Relaxed point defects in CuGaTeSe (I212121)

Each is one defect in a periodic cell, named by the atoms that it adds and removes. Nearby atoms may have rearranged, and its site needn't be the most stable one. Unless it was free, the lattice is the bulk crystal's, which may come from another functional.

Pt in place of one Cu atom (Cu31Ga32PtSe32Te32, charge +2, atomic moments summing to 0.7 μB), relaxed in r2SCAN+rVV10:
128
Lattice="-11.5778 0 11.4838 11.5778 0 11.4838 0 11.632 11.4838" pbc="T T T"
Ga 2.877 1.445 4.377
Ga -2.886 1.46 4.379
Cu -0.018 4.364 4.436
Se -4.345 0.001 5.728
Se -1.446 2.913 5.733
Ga -0.003 1.454 7.11
Te -4.251 2.916 8.61
Te 1.54 2.915 8.605
Te -1.542 5.803 8.604
Ga -5.794 4.364 10.135
Ga -0.001 4.359 10.136
Ga 5.784 4.362 10.138
Ga -0.009 10.126 10.115
Cu -8.705 1.44 10.205
Cu -2.897 1.455 10.188
Cu 2.894 1.456 10.186
Cu 8.711 1.464 10.206
Cu -2.905 7.259 10.181
Cu 2.892 7.255 10.165
Se -4.341 0.007 11.48
Se 1.45 0.009 11.477
Se 7.25 0.009 11.477
Se -7.25 2.899 11.479
Se -1.452 2.9 11.476
Se 4.339 2.902 11.477
Se -4.344 5.816 11.48
Se 1.452 5.82 11.473
Se -1.455 8.697 11.477
Cu -5.791 1.457 12.769
Cu 0 1.456 12.769
Cu 5.791 1.454 12.764
Ga -2.896 4.357 12.843
Ga 2.893 4.361 12.844
Cu 0.002 7.26 12.771
Te -7.147 0.009 14.342
Te -1.352 0.008 14.347
Te 4.438 0.011 14.345
Te -10.247 2.919 14.32
Te -4.437 2.898 14.348
Te 1.353 2.901 14.345
Te 7.143 2.9 14.338
Te -1.353 5.816 14.346
Te 4.439 5.817 14.349
Te -4.441 8.714 14.349
Te -1.342 11.609 14.337
Te -7.143 5.819 14.353
Te 1.354 8.696 14.356
Ga -2.894 1.453 15.875
Ga 2.895 1.456 15.873
Cu -5.793 4.357 15.929
Cu 0.003 4.361 15.929
Cu 5.791 4.357 15.929
Ga -8.686 7.274 15.868
Ga -2.895 7.264 15.868
Ga 2.901 7.256 15.889
Ga 8.672 7.286 15.89
Cu -5.787 10.182 15.924
Cu 0.009 10.17 15.93
Cu 5.783 10.189 15.933
Se -7.242 2.906 17.21
Se -1.443 2.914 17.219
Se 4.341 2.915 17.222
Se -10.134 5.798 17.204
Se -4.349 5.805 17.213
Se 1.446 5.802 17.226
Se 7.229 5.81 17.22
Se -7.231 8.732 17.212
Se -1.449 8.737 17.209
Se 4.346 8.73 17.221
Se 1.439 11.627 17.22
Cu -8.688 4.355 18.502
Cu -2.9 4.36 18.506
Cu 2.891 4.353 18.523
Cu 8.679 4.362 18.512
Cu -2.892 10.189 18.5
Cu 2.897 10.181 18.51
Ga -5.79 1.446 18.587
Ga 0.002 1.455 18.58
Ga 5.788 1.464 18.586
Ga -5.789 7.27 18.579
Ga 0.01 7.287 18.572
Ga 5.788 7.271 18.59
Te -4.239 2.915 20.097
Te 1.529 2.911 20.103
Te -7.327 5.795 20.072
Te -1.543 5.83 20.058
Te 4.246 5.808 20.089
Te -10.035 8.712 20.061
Te -4.253 8.747 20.073
Te 1.541 8.738 20.089
Te 7.331 8.732 20.089
Te -7.338 11.626 20.091
Te -1.544 11.625 20.09
Te 4.249 11.624 20.092
Ga 0.007 4.416 21.592
Cu -2.891 7.289 21.647
Ga -5.787 10.181 21.622
Ga -0.001 10.182 21.62
Ga 5.792 10.177 21.617
Cu 2.904 7.283 21.664
Se -1.514 3.017 22.939
Se -4.357 5.863 22.939
Se -7.224 8.682 22.94
Se -10.062 11.536 22.943
Se 1.453 5.843 22.958
Se -1.454 8.721 22.957
Se 4.342 8.724 22.964
Pt -0.019 1.449 24.102
Ga 2.891 4.379 24.316
Cu -5.79 7.273 24.266
Cu 0 7.285 24.253
Cu 5.785 7.268 24.253
Ga -2.894 10.18 24.33
Ga 2.897 10.185 24.326
Ga 8.682 10.159 24.316
Ga -2.949 4.443 24.353
Ga -8.634 10.102 24.355
Te -1.359 5.85 25.837
Te -4.442 8.726 25.835
Te 1.355 8.724 25.83
Cu -0.002 10.181 27.413
Se -1.446 8.737 28.709
Se -4.342 11.627 28.707
Se 1.444 11.628 28.701
Cu -2.891 10.186 30.005
Cu 2.901 10.181 29.987
Ga -0.01 7.254 30.056
Te -1.527 11.627 31.584

Pt in place of one Cu atom (Cu31Ga32PtSe32Te32, charge +1, atomic moments summing to 1.6 μB), relaxed in r2SCAN+rVV10:
128
Lattice="-11.5778 0 11.4838 11.5778 0 11.4838 0 11.632 11.4838" pbc="T T T"
Ga -2.893 1.457 4.378
Ga 2.868 1.45 4.366
Cu -0.015 4.359 4.435
Se -4.349 0.003 5.734
Se 1.439 -0.001 5.737
Se -1.448 2.91 5.734
Ga -0.003 1.456 7.108
Te -4.251 2.914 8.61
Te 1.538 2.915 8.61
Te -1.543 5.808 8.611
Ga -5.791 4.368 10.129
Ga -0.001 4.363 10.135
Ga 5.779 4.364 10.134
Ga 0.002 10.148 10.127
Cu -8.693 1.447 10.197
Cu -2.896 1.457 10.193
Cu 2.891 1.457 10.194
Cu 8.705 1.467 10.211
Cu -2.899 7.27 10.192
Cu 2.892 7.259 10.174
Se -4.341 0.005 11.481
Se 1.446 0.004 11.48
Se 7.246 0.008 11.481
Se -7.243 2.904 11.476
Se -1.45 2.906 11.481
Se 4.337 2.907 11.481
Se -4.342 5.818 11.482
Se 1.449 5.822 11.479
Se -1.45 8.713 11.484
Cu -5.788 1.458 12.771
Cu 0 1.456 12.772
Cu 5.786 1.454 12.769
Ga -2.894 4.363 12.845
Ga 2.892 4.365 12.846
Cu 0.003 7.267 12.776
Te -7.146 0.011 14.347
Te -1.354 0.007 14.349
Te 4.434 0.007 14.349
Te -10.247 2.919 14.302
Te -4.434 2.903 14.349
Te 1.352 2.904 14.348
Te 7.14 2.901 14.341
Te -7.141 5.817 14.355
Te -1.353 5.821 14.351
Te 4.434 5.82 14.354
Te -4.45 8.71 14.356
Te 1.356 8.705 14.359
Te -1.368 11.591 14.358
Ga -2.895 1.454 15.871
Ga 2.893 1.457 15.869
Cu -5.792 4.357 15.934
Cu 0.001 4.364 15.934
Cu 5.788 4.359 15.934
Ga -8.687 7.272 15.863
Ga -2.896 7.268 15.867
Ga 2.897 7.263 15.884
Ga 8.671 7.286 15.884
Cu -5.791 10.182 15.932
Cu 0.006 10.17 15.941
Cu 5.783 10.19 15.938
Se -7.247 2.904 17.209
Se -1.446 2.913 17.22
Se 4.337 2.914 17.223
Se -10.136 5.798 17.203
Se -4.348 5.808 17.216
Se 1.445 5.81 17.226
Se 7.231 5.812 17.222
Se -7.236 8.727 17.216
Se -1.452 8.733 17.214
Se 4.344 8.73 17.223
Cu -8.689 4.355 18.505
Cu -2.9 4.361 18.51
Cu 2.889 4.359 18.522
Cu 8.681 4.364 18.514
Cu -2.894 10.188 18.506
Cu 2.895 10.183 18.512
Ga -5.794 1.446 18.584
Ga -0.001 1.456 18.58
Ga 5.786 1.464 18.585
Ga -5.79 7.269 18.579
Ga 0.006 7.286 18.571
Ga 5.787 7.272 18.588
Te -1.527 -0.001 20.107
Te -4.245 2.915 20.097
Te 1.527 2.914 20.103
Te -7.33 5.8 20.075
Te -1.544 5.833 20.06
Te 4.246 5.812 20.092
Te -10.037 8.716 20.07
Te -4.255 8.742 20.078
Te 1.538 8.736 20.089
Te 7.328 8.732 20.094
Te -7.335 11.624 20.091
Te -1.544 11.628 20.093
Te 4.247 11.628 20.096
Ga 0.006 4.42 21.59
Ga -5.787 10.18 21.62
Ga -0.002 10.18 21.615
Ga 5.79 10.179 21.615
Cu -2.893 7.285 21.657
Cu 2.899 7.283 21.67
Se -1.512 3.027 22.937
Se -4.366 5.861 22.944
Se -7.227 8.693 22.947
Se 1.452 5.841 22.961
Se -1.453 8.722 22.96
Se 4.342 8.726 22.965
Se -10.06 11.566 22.956
Pt -0.059 1.445 24.125
Ga -2.955 4.439 24.349
Ga 2.897 4.38 24.312
Cu -5.796 7.277 24.27
Cu -0.003 7.28 24.257
Cu 5.783 7.266 24.254
Ga -2.894 10.18 24.329
Ga 2.894 10.182 24.326
Ga 8.672 10.158 24.326
Ga -8.641 10.118 24.353
Te -1.367 5.844 25.837
Te -4.442 8.729 25.836
Te 1.352 8.723 25.832
Cu -0.004 10.181 27.418
Se -1.448 8.734 28.711
Se -4.34 11.63 28.71
Se 1.444 11.631 28.703
Cu -2.89 10.187 30.01
Cu 2.897 10.179 29.99
Ga -0.01 7.256 30.059
